Relaxed structures from a DFT study of B on Se's site in free-standing monolayer 1T-PtSe2

They can include metastable forms and reference structures, such as a clean host or a free molecule. Learned potentials proposed many of the starting structures, and made any amorphous part.

A slab (BPt25Se49, charge +2, net moment 1 μB), relaxed in r2SCAN+rVV10:
75
Lattice="18.4222 0 0 -9.2111 15.9541 0 0 0 19" pbc="T T F"
Se 16.5 1.019 8.077
Se 1.855 1.073 8.126
Se 0.014 4.262 8.125
Se 3.843 4.346 8.099
Se 5.528 1.061 8.225
Se 12.864 1.05 8.214
Se 7.401 4.26 8.236
Se 14.719 4.258 8.201
Se -1.83 7.431 8.247
Se 1.843 7.449 8.223
Se 5.551 7.471 8.235
Se -5.533 13.844 8.247
Se 5.5 13.806 8.214
Se 9.206 13.805 8.202
Se 9.204 1.057 8.259
Se 11.068 4.257 8.256
Se 9.24 7.46 8.26
Se 12.924 7.451 8.279
Se -3.678 10.639 8.28
Se -0.007 10.632 8.268
Se 3.676 10.634 8.259
Se 7.38 10.646 8.256
Se 11.075 10.655 8.279
Se -1.85 13.823 8.269
Se 1.823 13.816 8.263
Pt 3.665 0.028 9.545
Pt -0.055 0.112 9.489
Pt -1.769 3.087 9.492
Pt 1.845 3.193 9.496
Pt 5.526 3.207 9.533
Pt 12.922 3.178 9.55
Pt 0.017 6.352 9.543
Pt 3.701 6.375 9.53
Pt 5.509 15.944 9.507
Pt 7.357 0.002 9.58
Pt 9.222 3.188 9.581
Pt -3.652 6.331 9.573
Pt 7.384 6.39 9.562
Pt 11.076 6.381 9.589
Pt -5.514 9.578 9.611
Pt -1.839 9.556 9.591
Pt 1.839 9.562 9.579
Pt 5.531 9.583 9.581
Pt 9.224 9.59 9.589
Pt -7.396 12.814 9.573
Pt -3.698 12.773 9.591
Pt -0.011 12.757 9.596
Pt 3.675 12.758 9.578
Pt 7.371 12.791 9.551
Pt 1.833 15.948 9.578
B 0.129 2.203 9.8
Se 7.351 2.142 10.89
Se 11.082 2.13 10.891
Se 14.822 2.1 10.852
Se 3.646 2.162 10.861
Se -1.777 5.201 10.872
Se 1.856 5.269 10.859
Se 5.533 5.322 10.877
Se 9.22 5.324 10.902
Se 12.923 5.288 10.908
Se -3.672 8.464 10.911
Se 0.007 8.46 10.893
Se 3.689 8.486 10.889
Se 7.38 8.512 10.902
Se 11.057 8.509 10.923
Se -5.558 11.73 10.912
Se -1.86 11.689 10.915
Se 1.841 11.687 10.912
Se 5.543 11.722 10.892
Se 9.199 11.736 10.907
Se -3.725 14.92 10.894
Se -0.011 14.896 10.913
Se 3.698 14.899 10.888
Se -7.44 15.001 10.87
Se 7.387 14.975 10.85

A slab (BPt25Se49, net moment 1 μB), relaxed in r2SCAN+rVV10:
75
Lattice="18.4222 0 0 -9.2111 15.9541 0 0 0 19" pbc="T T F"
Se 1.85 1.047 8.076
Se 16.52 1.038 8.07
Se -0.018 4.282 8.079
Se 3.822 4.337 8.11
Se 14.652 4.301 8.148
Se 9.206 13.706 8.135
Se 5.537 1.073 8.207
Se 12.871 1.064 8.205
Se -1.853 7.45 8.213
Se 1.857 7.454 8.207
Se -0.005 10.635 8.236
Se -5.532 13.816 8.213
Se -1.848 13.826 8.235
Se 1.832 13.822 8.234
Se 5.515 13.802 8.204
Se 9.208 1.072 8.253
Se 7.395 4.256 8.268
Se 11.054 4.257 8.269
Se 9.224 7.448 8.285
Se 5.543 7.46 8.267
Se 12.9 7.455 8.277
Se -3.691 10.632 8.262
Se 3.692 10.628 8.252
Se 7.374 10.628 8.268
Se 11.069 10.628 8.278
Pt -0.034 0.106 9.439
Pt 1.774 3.163 9.416
Pt 3.664 0.015 9.49
Pt -1.758 3.113 9.451
Pt 5.518 3.195 9.543
Pt 12.922 3.184 9.546
Pt 0.004 6.365 9.492
Pt 3.685 6.376 9.544
Pt 7.372 12.779 9.545
Pt 5.52 15.948 9.487
Pt 7.359 0.003 9.557
Pt 9.221 3.188 9.595
Pt -3.664 6.349 9.552
Pt 7.375 6.382 9.594
Pt 11.067 6.379 9.602
Pt -5.518 9.573 9.606
Pt -1.841 9.563 9.563
Pt 1.841 9.566 9.557
Pt 5.531 9.577 9.592
Pt 9.218 9.579 9.6
Pt -3.694 12.77 9.562
Pt -0.006 12.761 9.562
Pt 3.681 12.761 9.557
Pt 11.036 12.79 9.551
Pt 1.84 15.952 9.558
B 0.092 2.131 9.878
Se 3.606 2.149 10.789
Se 14.83 2.109 10.815
Se -1.783 5.22 10.815
Se 1.82 5.247 10.791
Se -7.432 14.979 10.804
Se 7.4 14.966 10.806
Se 7.351 2.119 10.898
Se 11.092 2.115 10.897
Se 5.51 5.309 10.88
Se 9.22 5.313 10.923
Se 12.929 5.293 10.897
Se -3.657 8.475 10.903
Se 0.004 8.468 10.86
Se 3.667 8.498 10.899
Se 7.37 8.514 10.92
Se 11.061 8.509 10.93
Se -5.539 11.732 10.903
Se -1.849 11.698 10.887
Se 1.838 11.696 10.885
Se 5.531 11.733 10.898
Se 9.206 11.733 10.892
Se -3.725 14.917 10.857
Se -0.006 14.891 10.885
Se 3.704 14.899 10.862

A slab (BPt25Se49, net moment 1 μB), relaxed in r2SCAN+rVV10:
75
Lattice="18.4222 0 0 -9.2111 15.9541 0 0 0 19" pbc="T T F"
Se 1.853 1.059 8.076
Se 16.532 1.057 8.077
Se -0.017 4.304 8.076
Se 3.802 4.329 8.124
Se 14.656 4.302 8.148
Se 9.206 13.684 8.121
Se 5.533 1.075 8.21
Se 12.879 1.068 8.209
Se -1.854 7.46 8.208
Se 1.857 7.463 8.205
Se -0.004 10.643 8.234
Se -5.532 13.816 8.21
Se -1.847 13.831 8.234
Se 1.836 13.828 8.234
Se 5.52 13.807 8.206
Se 9.209 1.072 8.257
Se 7.389 4.25 8.272
Se 11.051 4.251 8.271
Se 9.219 7.44 8.282
Se 12.896 7.448 8.27
Se 5.538 7.452 8.267
Se -3.692 10.635 8.256
Se 3.693 10.632 8.251
Se 7.369 10.622 8.266
Se 11.067 10.62 8.271
Pt -0.023 0.089 9.427
Pt 1.75 3.168 9.428
Pt 3.66 0.014 9.49
Pt 14.742 0 9.49
Pt -1.747 3.139 9.454
Pt 5.505 3.195 9.547
Pt 12.93 3.187 9.548
Pt -3.664 6.356 9.547
Pt 0.002 6.381 9.489
Pt 3.678 6.376 9.544
Pt 7.371 12.771 9.544
Pt 11.04 12.778 9.546
Pt 7.357 0.005 9.559
Pt 11.057 0.001 9.56
Pt 9.218 3.185 9.6
Pt 7.371 6.377 9.595
Pt 11.065 6.375 9.599
Pt -5.519 9.569 9.598
Pt -1.841 9.571 9.559
Pt 1.841 9.573 9.556
Pt 5.527 9.572 9.59
Pt 9.216 9.573 9.594
Pt -3.694 12.772 9.558
Pt -0.005 12.767 9.561
Pt 3.685 12.765 9.556
B 0.077 2.078 9.878
Se 3.59 2.145 10.796
Se 14.841 2.117 10.818
Se -1.781 5.237 10.818
Se 1.805 5.253 10.799
Se -7.431 14.961 10.795
Se 7.409 14.954 10.798
Se 7.343 2.121 10.9
Se 11.095 2.119 10.899
Se 5.502 5.309 10.886
Se 9.217 5.313 10.924
Se 12.931 5.299 10.896
Se -3.656 8.478 10.898
Se 0.003 8.481 10.862
Se 3.662 8.495 10.898
Se 7.367 8.51 10.918
Se 11.061 8.506 10.923
Se -5.533 11.724 10.899
Se -1.848 11.703 10.885
Se 1.84 11.702 10.884
Se 5.527 11.726 10.898
Se 9.207 11.724 10.884
Se -3.728 14.916 10.856
Se -0.005 14.896 10.885
Se 3.712 14.903 10.862

A slab (BPt25Se49, charge +1), relaxed in r2SCAN+rVV10:
75
Lattice="18.4222 0 0 -9.2111 15.9541 0 0 0 19" pbc="T T F"
Se 1.826 1.073 8.087
Se 16.51 1.059 8.088
Se -0.03 4.323 8.085
Se 3.77 4.324 8.142
Se 9.194 13.713 8.138
Se 5.515 1.076 8.214
Se 12.881 1.061 8.219
Se 14.751 4.247 8.217
Se -1.847 7.463 8.217
Se 1.851 7.474 8.208
Se -0.008 10.65 8.246
Se 3.685 10.637 8.25
Se -5.542 13.831 8.213
Se -1.855 13.835 8.243
Se 1.828 13.829 8.247
Se 5.508 13.808 8.209
Se 9.205 1.065 8.258
Se 7.391 4.246 8.261
Se 11.07 4.244 8.267
Se 5.538 7.448 8.253
Se 9.229 7.434 8.268
Se 12.912 7.435 8.265
Se -3.689 10.642 8.256
Se 7.372 10.623 8.253
Se 11.071 10.619 8.258
Pt 18.367 0.068 9.446
Pt 1.75 3.205 9.447
Pt 3.643 0.024 9.503
Pt -1.766 3.151 9.473
Pt 5.5 3.204 9.543
Pt 0.005 6.392 9.505
Pt 3.681 6.388 9.542
Pt 7.363 12.762 9.542
Pt 11.03 12.777 9.541
Pt 5.524 15.947 9.508
Pt 7.347 0.011 9.563
Pt 11.051 0.002 9.569
Pt 9.222 3.185 9.593
Pt 12.945 3.181 9.558
Pt -3.651 6.346 9.556
Pt 7.377 6.375 9.581
Pt 11.074 6.369 9.593
Pt -5.516 9.566 9.591
Pt -1.845 9.576 9.568
Pt 1.838 9.581 9.564
Pt 5.528 9.571 9.577
Pt 9.22 9.568 9.58
Pt -3.704 12.778 9.562
Pt -0.013 12.772 9.574
Pt 3.677 12.764 9.564
B 0.227 1.992 9.895
Se 3.596 2.162 10.815
Se 1.813 5.278 10.82
Se -7.441 14.945 10.813
Se 7.392 14.933 10.82
Se 7.342 2.137 10.891
Se 11.096 2.13 10.894
Se 14.848 2.102 10.855
Se -1.765 5.24 10.854
Se 5.51 5.32 10.882
Se 9.222 5.316 10.915
Se 12.938 5.295 10.906
Se -3.665 8.472 10.892
Se 0.002 8.49 10.875
Se 3.67 8.5 10.891
Se 7.372 8.507 10.903
Se 11.061 8.501 10.913
Se -5.547 11.717 10.889
Se -1.862 11.707 10.892
Se 1.834 11.705 10.896
Se 5.528 11.716 10.891
Se 9.202 11.712 10.88
Se -3.745 14.925 10.859
Se -0.016 14.905 10.893
Se 3.704 14.9 10.876

A slab (BPt25Se49, charge +1, net moment 2 μB), relaxed in r2SCAN+rVV10:
75
Lattice="18.4222 0 0 -9.2111 15.9541 0 0 0 19" pbc="T T F"
Se 1.875 1.045 8.096
Se 16.555 1.045 8.095
Se 0.004 4.287 8.095
Se 3.779 4.305 8.135
Se 14.649 4.306 8.135
Se 9.214 13.718 8.134
Se 5.538 1.061 8.21
Se 12.89 1.061 8.21
Se -1.843 7.452 8.209
Se 1.849 7.452 8.209
Se -3.683 10.634 8.25
Se 0.003 10.638 8.241
Se 3.689 10.634 8.25
Se -5.518 13.818 8.21
Se -1.837 13.824 8.242
Se 1.843 13.824 8.241
Se 5.524 13.818 8.209
Se 9.214 1.064 8.25
Se 7.38 4.25 8.253
Se 11.047 4.25 8.253
Se 9.214 7.443 8.259
Se 5.532 7.453 8.252
Se 12.896 7.453 8.253
Se 7.365 10.627 8.252
Se 11.063 10.628 8.253
Pt 3.678 0.004 9.507
Pt 14.751 0.004 9.505
Pt 0.003 0.086 9.468
Pt -1.762 3.145 9.467
Pt 1.769 3.145 9.468
Pt 5.505 3.191 9.537
Pt 12.923 3.191 9.537
Pt -3.671 6.359 9.537
Pt 0.003 6.37 9.505
Pt 3.676 6.358 9.537
Pt -7.379 12.782 9.537
Pt 7.385 12.782 9.536
Pt 7.366 0 9.561
Pt 11.062 0 9.56
Pt 9.214 3.185 9.584
Pt 7.367 6.377 9.578
Pt 11.06 6.378 9.578
Pt -5.52 9.573 9.584
Pt -1.838 9.566 9.56
Pt 1.844 9.566 9.56
Pt 5.526 9.573 9.584
Pt 9.214 9.576 9.578
Pt -3.685 12.766 9.561
Pt 0.003 12.762 9.569
Pt 3.691 12.766 9.56
B 0.003 2.126 9.846
Se 3.603 2.129 10.828
Se 14.826 2.129 10.827
Se -1.799 5.242 10.827
Se 1.806 5.242 10.827
Se -7.411 14.96 10.828
Se 7.417 14.96 10.827
Se 7.341 2.127 10.888
Se 11.087 2.127 10.887
Se 5.508 5.304 10.882
Se 9.214 5.317 10.905
Se 12.92 5.305 10.882
Se -3.667 8.48 10.887
Se 0.003 8.473 10.867
Se 3.673 8.48 10.887
Se 7.372 8.507 10.905
Se 11.056 8.507 10.905
Se -5.54 11.724 10.887
Se -1.845 11.695 10.889
Se 1.851 11.695 10.889
Se 5.546 11.724 10.887
Se 9.214 11.722 10.882
Se -3.711 14.906 10.868
Se 0.003 14.895 10.889
Se 3.717 14.906 10.867

A slab (BPt25Se49, net moment 1 μB), relaxed in HSE06:
75
Lattice="18.4601 0 0 -9.23 15.9869 0 0 0 19" pbc="T T F"
Se 1.859 1.065 8.092
Se 16.58 1.069 8.097
Se -0.014 4.321 8.085
Se 9.224 13.691 8.136
Se 5.543 1.081 8.24
Se 12.907 1.078 8.238
Se 3.794 4.334 8.164
Se 14.676 4.32 8.175
Se -1.866 7.484 8.227
Se 1.861 7.486 8.227
Se -5.544 13.842 8.233
Se 5.533 13.838 8.231
Se 9.226 1.078 8.289
Se 7.396 4.259 8.307
Se 11.067 4.261 8.304
Se 5.546 7.466 8.298
Se 9.23 7.452 8.313
Se 12.913 7.464 8.296
Se 7.376 10.638 8.295
Se 11.084 10.636 8.296
Se -3.704 10.66 8.281
Se -0.005 10.671 8.258
Se 3.699 10.658 8.279
Se -1.852 13.864 8.262
Se 1.84 13.864 8.261
Pt -0.013 0.063 9.4
Pt -1.744 3.162 9.437
Pt 1.746 3.177 9.416
Pt 3.665 0.013 9.49
Pt 14.782 0.007 9.49
Pt -3.681 6.381 9.548
Pt -0.002 6.4 9.481
Pt 7.383 12.791 9.547
Pt 11.065 12.795 9.548
Pt 7.37 0.008 9.567
Pt 11.081 0.007 9.567
Pt 5.508 3.203 9.559
Pt 9.231 3.193 9.613
Pt 12.952 3.201 9.557
Pt 3.681 6.392 9.551
Pt 7.379 6.39 9.608
Pt 11.08 6.39 9.608
Pt -5.534 9.589 9.602
Pt -1.848 9.596 9.561
Pt 1.842 9.598 9.56
Pt 5.533 9.591 9.599
Pt 9.229 9.59 9.6
Pt -3.703 12.799 9.562
Pt -0.005 12.798 9.566
Pt 3.692 12.797 9.561
B 0.066 2.042 9.83
Se 3.581 2.147 10.779
Se 14.882 2.133 10.791
Se -1.788 5.254 10.786
Se 1.797 5.263 10.774
Se -0.001 8.501 10.839
Se -3.741 14.948 10.838
Se 3.728 14.942 10.84
Se -7.447 14.98 10.767
Se 7.432 14.978 10.767
Se 7.352 2.127 10.889
Se 11.116 2.128 10.887
Se 5.504 5.322 10.876
Se 9.231 5.326 10.915
Se 12.954 5.317 10.882
Se -3.665 8.502 10.88
Se 3.661 8.515 10.884
Se 7.377 8.528 10.906
Se 11.08 8.525 10.908
Se -5.541 11.744 10.883
Se -1.852 11.73 10.867
Se 1.842 11.731 10.867
Se 5.531 11.748 10.884
Se 9.225 11.746 10.863
Se -0.004 14.93 10.87

A slab (BPt25Se49, charge -1), relaxed in r2SCAN+rVV10:
75
Lattice="18.4222 0 0 -9.2111 15.9541 0 0 0 19" pbc="T T F"
Se 1.873 1.044 8.057
Se 16.549 1.045 8.059
Se -0.001 4.294 8.056
Se 3.833 4.341 8.11
Se 14.589 4.34 8.11
Se 9.211 13.657 8.112
Se 5.548 1.077 8.208
Se 12.873 1.077 8.208
Se -1.865 7.46 8.207
Se 1.865 7.46 8.207
Se 0 10.638 8.23
Se -5.527 13.801 8.209
Se -1.842 13.827 8.23
Se 1.842 13.827 8.23
Se 5.526 13.802 8.209
Se 9.211 1.08 8.264
Se 7.385 4.257 8.29
Se 11.037 4.257 8.29
Se 9.211 7.446 8.309
Se 5.538 7.459 8.289
Se 12.884 7.459 8.29
Se -3.699 10.629 8.264
Se 3.699 10.629 8.264
Se 7.363 10.621 8.291
Se 11.059 10.621 8.29
Pt 0 0.103 9.408
Pt -1.752 3.141 9.405
Pt 1.751 3.14 9.403
Pt 3.674 0.006 9.476
Pt 14.748 0.007 9.477
Pt 0 6.371 9.474
Pt 7.363 0.002 9.559
Pt 11.059 0.002 9.559
Pt 5.509 3.19 9.554
Pt 9.211 3.189 9.614
Pt 12.912 3.19 9.555
Pt -3.675 6.369 9.554
Pt 3.674 6.369 9.554
Pt 7.364 6.38 9.618
Pt 11.057 6.38 9.618
Pt -5.525 9.574 9.614
Pt -1.841 9.568 9.559
Pt 1.841 9.568 9.559
Pt 5.524 9.574 9.614
Pt 9.211 9.577 9.618
Pt -7.376 12.779 9.555
Pt -3.689 12.768 9.56
Pt 0 12.764 9.558
Pt 3.688 12.768 9.56
Pt 7.375 12.779 9.556
B -0.001 2.126 9.871
Se 3.583 2.134 10.778
Se 14.838 2.134 10.78
Se -1.797 5.231 10.778
Se 1.796 5.23 10.777
Se -7.423 14.974 10.781
Se 7.423 14.974 10.781
Se 7.336 2.107 10.917
Se 11.085 2.107 10.917
Se 5.493 5.3 10.896
Se 9.211 5.31 10.944
Se 12.928 5.3 10.897
Se -3.65 8.492 10.916
Se 0 8.471 10.855
Se 3.65 8.492 10.916
Se 7.361 8.513 10.944
Se 11.061 8.513 10.944
Se -5.524 11.738 10.917
Se -1.84 11.702 10.885
Se 1.839 11.702 10.885
Se 5.524 11.738 10.917
Se 9.211 11.738 10.897
Se -3.719 14.911 10.856
Se 0 14.889 10.885
Se 3.718 14.911 10.856

A slab (BPt25Se49, charge -1), relaxed in HSE06:
75
Lattice="18.4601 0 0 -9.23 15.9869 0 0 0 19" pbc="T T F"
Se 1.876 1.049 8.074
Se 16.584 1.049 8.073
Se 0 4.299 8.072
Se 3.847 4.353 8.131
Se 14.613 4.353 8.131
Se 9.23 13.678 8.133
Se 5.562 1.08 8.228
Se 12.898 1.08 8.227
Se -1.871 7.475 8.227
Se 1.871 7.475 8.227
Se 0 10.658 8.249
Se -5.539 13.828 8.228
Se 5.538 13.827 8.227
Se -1.846 13.855 8.249
Se 1.846 13.855 8.249
Se 9.23 1.083 8.286
Se 7.403 4.268 8.315
Se 11.057 4.268 8.315
Se 5.551 7.475 8.316
Se 9.23 7.461 8.336
Se 12.909 7.475 8.315
Se -3.707 10.65 8.286
Se 3.707 10.649 8.286
Se 7.379 10.639 8.316
Se 11.081 10.64 8.316
Pt 0 0.097 9.387
Pt -1.762 3.149 9.385
Pt 1.762 3.149 9.386
Pt 3.68 0.007 9.47
Pt 14.78 0.007 9.47
Pt 0 6.382 9.469
Pt 7.378 0.002 9.558
Pt 11.082 0.002 9.558
Pt 5.524 3.197 9.555
Pt 9.23 3.195 9.618
Pt 12.936 3.197 9.554
Pt -3.684 6.384 9.554
Pt 3.684 6.384 9.555
Pt 7.38 6.393 9.623
Pt 11.08 6.393 9.623
Pt -5.536 9.594 9.618
Pt -1.845 9.587 9.558
Pt 1.845 9.587 9.558
Pt 5.535 9.594 9.618
Pt 9.23 9.596 9.624
Pt -7.39 12.802 9.556
Pt -3.696 12.794 9.558
Pt 0 12.79 9.555
Pt 3.696 12.794 9.558
Pt 7.39 12.802 9.555
B 0 2.132 9.822
Se 3.592 2.138 10.751
Se 14.868 2.138 10.75
Se -1.801 5.24 10.75
Se 1.801 5.24 10.751
Se 0 8.485 10.829
Se -3.728 14.942 10.83
Se 3.728 14.942 10.829
Se -7.439 15.005 10.752
Se 7.439 15.004 10.751
Se 7.355 2.108 10.896
Se 11.106 2.108 10.896
Se 5.504 5.31 10.876
Se 9.23 5.32 10.927
Se 12.956 5.309 10.876
Se -3.657 8.513 10.896
Se 3.657 8.513 10.896
Se 7.376 8.531 10.928
Se 11.084 8.531 10.928
Se -1.843 11.726 10.861
Se 1.843 11.726 10.861
Se -5.532 11.761 10.897
Se 5.532 11.761 10.897
Se 9.23 11.763 10.877
Se 0 14.918 10.861

A slab (BPt25Se49, charge -2, net moment 1 μB), relaxed in r2SCAN+rVV10:
75
Lattice="18.4222 0 0 -9.2111 15.9541 0 0 0 19" pbc="T T F"
Se 1.844 1.066 8.039
Se 16.578 1.062 8.042
Se 0.004 4.263 8.042
Se 3.841 4.346 8.11
Se 14.586 4.345 8.108
Se 9.213 13.651 8.111
Se 5.554 1.085 8.203
Se 12.875 1.087 8.199
Se -1.869 7.457 8.199
Se 1.873 7.459 8.203
Se 0.003 10.635 8.245
Se -5.528 13.798 8.204
Se -1.843 13.83 8.246
Se 1.848 13.83 8.246
Se 5.532 13.799 8.204
Se 9.213 1.083 8.279
Se 7.393 4.262 8.301
Se 11.034 4.262 8.301
Se 9.214 7.447 8.324
Se 5.545 7.463 8.301
Se 12.882 7.464 8.3
Se -3.698 10.63 8.278
Se 3.702 10.629 8.278
Se 7.365 10.617 8.301
Se 11.062 10.617 8.301
Pt 0.003 0.103 9.405
Pt -1.752 3.142 9.402
Pt 1.758 3.142 9.405
Pt 3.685 0.003 9.472
Pt 14.741 0.003 9.471
Pt 0.002 6.382 9.471
Pt 7.357 0.007 9.569
Pt 11.072 0.006 9.568
Pt 5.514 3.191 9.558
Pt 9.214 3.19 9.629
Pt 12.913 3.191 9.556
Pt -3.673 6.372 9.556
Pt 3.677 6.373 9.558
Pt 7.367 6.381 9.632
Pt 11.06 6.381 9.632
Pt -5.522 9.576 9.629
Pt -1.836 9.559 9.568
Pt 1.842 9.562 9.569
Pt 5.527 9.576 9.628
Pt 9.214 9.579 9.632
Pt -7.372 12.779 9.558
Pt -3.693 12.775 9.569
Pt 0.003 12.765 9.567
Pt 3.697 12.774 9.569
Pt 7.376 12.78 9.558
B 0.003 2.13 9.854
Se 3.587 2.131 10.772
Se 14.84 2.13 10.769
Se -1.791 5.234 10.769
Se 1.797 5.233 10.772
Se -7.419 14.979 10.772
Se 7.423 14.978 10.773
Se 7.334 2.11 10.928
Se 11.094 2.109 10.926
Se 5.494 5.301 10.906
Se 12.933 5.3 10.905
Se -3.646 8.488 10.926
Se 0.004 8.487 10.875
Se 3.653 8.488 10.928
Se -5.527 11.743 10.928
Se -1.833 11.706 10.896
Se 1.838 11.706 10.898
Se 5.532 11.743 10.929
Se 9.213 11.742 10.906
Se -3.698 14.901 10.879
Se 0.002 14.884 10.896
Se 3.707 14.903 10.876
Se 9.213 5.313 10.961
Se 7.365 8.515 10.96
Se 11.062 8.515 10.961

A slab (BPt25Se49, charge +2, net moment 1 μB), relaxed in HSE06:
75
Lattice="18.4601 0 0 -9.23 15.9869 0 0 0 19" pbc="T T F"
Se 1.823 1.079 8.117
Se 16.556 1.053 8.108
Se -0.018 4.318 8.108
Se 5.525 1.073 8.247
Se 3.794 4.337 8.165
Se 14.76 4.267 8.236
Se 1.849 7.488 8.239
Se 9.217 13.732 8.166
Se 5.515 13.84 8.239
Se -5.55 13.863 8.247
Se 9.223 1.06 8.29
Se 12.908 1.06 8.253
Se 7.407 4.257 8.272
Se 11.09 4.252 8.283
Se -1.848 7.475 8.253
Se 5.554 7.472 8.263
Se 9.249 7.45 8.27
Se 12.939 7.455 8.283
Se 7.382 10.639 8.263
Se 11.093 10.642 8.272
Se -3.69 10.667 8.29
Se -0.008 10.671 8.288
Se 3.683 10.663 8.282
Se -1.857 13.862 8.285
Se 1.831 13.856 8.288
Pt 3.649 0.025 9.519
Pt 18.41 0.047 9.453
Pt -1.765 3.149 9.477
Pt 1.782 3.217 9.453
Pt 5.521 3.216 9.542
Pt 0.005 6.394 9.519
Pt 3.699 6.402 9.538
Pt 7.381 12.781 9.538
Pt 11.051 12.796 9.542
Pt 5.54 15.983 9.519
Pt 7.362 0.01 9.579
Pt 11.073 0.002 9.585
Pt 9.238 3.192 9.593
Pt 12.958 3.192 9.563
Pt -3.669 6.366 9.563
Pt 7.394 6.394 9.569
Pt 11.092 6.386 9.583
Pt -5.529 9.589 9.593
Pt -1.849 9.594 9.585
Pt 1.84 9.597 9.58
Pt 5.536 9.594 9.581
Pt 9.236 9.585 9.569
Pt -3.711 12.804 9.579
Pt -0.013 12.797 9.594
Pt 3.684 12.792 9.58
B 0.145 2.049 9.719
Se 14.881 2.12 10.836
Se 3.599 2.171 10.81
Se -1.78 5.236 10.836
Se 1.826 5.277 10.808
Se -7.465 14.983 10.811
Se 7.418 14.965 10.809
Se 7.355 2.15 10.874
Se 11.111 2.141 10.88
Se 5.531 5.337 10.862
Se 9.238 5.334 10.886
Se 12.95 5.313 10.887
Se -3.683 8.491 10.88
Se 0.001 8.495 10.868
Se 3.686 8.512 10.873
Se 7.391 8.523 10.877
Se 11.076 8.518 10.886
Se -5.569 11.741 10.874
Se -1.869 11.729 10.889
Se 1.842 11.726 10.892
Se 5.548 11.736 10.873
Se 9.22 11.727 10.862
Se -0.016 14.939 10.889
Se 3.719 14.936 10.868
Se -3.758 14.96 10.852

A slab (BPt25Se49, charge +1, net moment 2 μB), relaxed in HSE06:
75
Lattice="18.4601 0 0 -9.23 15.9869 0 0 0 19" pbc="T T F"
Se 16.59 1.049 8.107
Se 1.871 1.05 8.107
Se 0.002 4.292 8.106
Se 5.551 1.067 8.235
Se 12.91 1.068 8.237
Se 3.794 4.322 8.163
Se 14.666 4.322 8.166
Se -1.854 7.47 8.237
Se 1.854 7.471 8.236
Se 9.23 13.737 8.162
Se -5.533 13.843 8.235
Se 5.533 13.843 8.236
Se 9.231 1.067 8.282
Se 7.397 4.262 8.282
Se 11.064 4.262 8.285
Se 5.544 7.472 8.281
Se 9.231 7.46 8.288
Se 12.917 7.471 8.284
Se 7.377 10.647 8.281
Se 11.083 10.647 8.281
Se -3.693 10.656 8.281
Se 0 10.66 8.271
Se 3.693 10.657 8.281
Se -1.843 13.853 8.27
Se 1.844 13.854 8.271
Pt 0.001 0.081 9.449
Pt -1.772 3.154 9.446
Pt 1.775 3.155 9.448
Pt 3.681 0.006 9.501
Pt 14.781 0.006 9.502
Pt 5.522 3.201 9.544
Pt 12.938 3.201 9.546
Pt 0.001 6.38 9.501
Pt 3.688 6.379 9.543
Pt 14.773 6.379 9.546
Pt 7.395 12.801 9.543
Pt 11.065 12.801 9.543
Pt 7.379 0.001 9.568
Pt 11.082 0.001 9.569
Pt 9.23 3.193 9.595
Pt 7.383 6.394 9.586
Pt 11.078 6.394 9.588
Pt -5.534 9.594 9.594
Pt -1.844 9.586 9.569
Pt 1.845 9.586 9.568
Pt 5.534 9.594 9.593
Pt 9.23 9.594 9.586
Pt -3.696 12.793 9.568
Pt 0 12.789 9.577
Pt 3.696 12.793 9.569
B 0.001 2.13 9.788
Se 3.604 2.138 10.797
Se 14.859 2.139 10.797
Se -1.807 5.246 10.796
Se 1.809 5.248 10.797
Se 0 8.484 10.848
Se -3.728 14.941 10.847
Se 3.728 14.941 10.849
Se -7.433 14.993 10.798
Se 7.435 14.993 10.798
Se 7.355 2.131 10.875
Se 11.105 2.131 10.877
Se 5.52 5.319 10.868
Se 9.23 5.33 10.894
Se 12.94 5.319 10.87
Se -3.678 8.502 10.876
Se 3.678 8.501 10.875
Se 7.385 8.526 10.893
Se 11.075 8.526 10.894
Se -5.553 11.749 10.874
Se -1.851 11.721 10.875
Se 1.851 11.72 10.876
Se 5.553 11.748 10.875
Se 9.23 11.744 10.867
Se 0 14.927 10.875

A slab (BPt25Se49, charge +1), relaxed in HSE06:
75
Lattice="18.4601 0 0 -9.23 15.9869 0 0 0 19" pbc="T T F"
Se 1.846 1.066 8.11
Se 16.56 1.067 8.126
Se -0.028 4.314 8.124
Se 5.533 1.077 8.237
Se 12.908 1.064 8.246
Se 3.768 4.343 8.175
Se -1.852 7.476 8.244
Se 1.851 7.491 8.246
Se 9.199 13.745 8.171
Se 5.516 13.837 8.247
Se -5.55 13.854 8.236
Se 9.223 1.067 8.278
Se 7.4 4.264 8.276
Se 11.086 4.258 8.278
Se 14.778 4.258 8.251
Se 5.54 7.474 8.284
Se 9.236 7.456 8.281
Se 12.93 7.454 8.276
Se 7.373 10.648 8.283
Se 11.083 10.642 8.273
Se -3.696 10.664 8.277
Se -0.01 10.671 8.277
Se 3.685 10.662 8.288
Se -1.856 13.862 8.268
Se 1.831 13.859 8.278
Pt -1.818 3.184 9.445
Pt 3.664 0.016 9.507
Pt 18.424 0.033 9.45
Pt 1.793 3.212 9.451
Pt 5.521 3.214 9.542
Pt 0.002 6.399 9.516
Pt 11.054 12.794 9.54
Pt 5.538 15.984 9.517
Pt 7.366 0.01 9.565
Pt 11.073 0.005 9.573
Pt 9.235 3.197 9.585
Pt 12.95 3.196 9.555
Pt -3.677 6.373 9.553
Pt 3.689 6.411 9.558
Pt 7.386 6.396 9.58
Pt 11.084 6.39 9.582
Pt -5.535 9.588 9.582
Pt -1.852 9.594 9.572
Pt 1.837 9.601 9.579
Pt 5.532 9.595 9.592
Pt 9.23 9.589 9.578
Pt -3.709 12.8 9.564
Pt -0.014 12.798 9.581
Pt 3.681 12.794 9.579
Pt 7.369 12.783 9.558
B 0.422 1.884 9.916
Se 14.861 2.123 10.825
Se 3.633 2.162 10.803
Se -1.793 5.257 10.824
Se 1.823 5.29 10.806
Se -7.439 14.953 10.802
Se -3.747 14.952 10.84
Se 7.409 14.958 10.806
Se 7.363 2.144 10.867
Se 11.109 2.142 10.869
Se 5.525 5.332 10.863
Se 9.235 5.332 10.885
Se 12.943 5.318 10.88
Se -3.685 8.494 10.868
Se -0.006 8.503 10.861
Se 3.673 8.526 10.89
Se 7.384 8.526 10.886
Se 11.077 8.521 10.883
Se -5.559 11.734 10.865
Se -1.868 11.729 10.875
Se 1.833 11.732 10.888
Se 5.53 11.74 10.89
Se 9.222 11.732 10.861
Se -0.015 14.938 10.876
Se 3.712 14.939 10.862
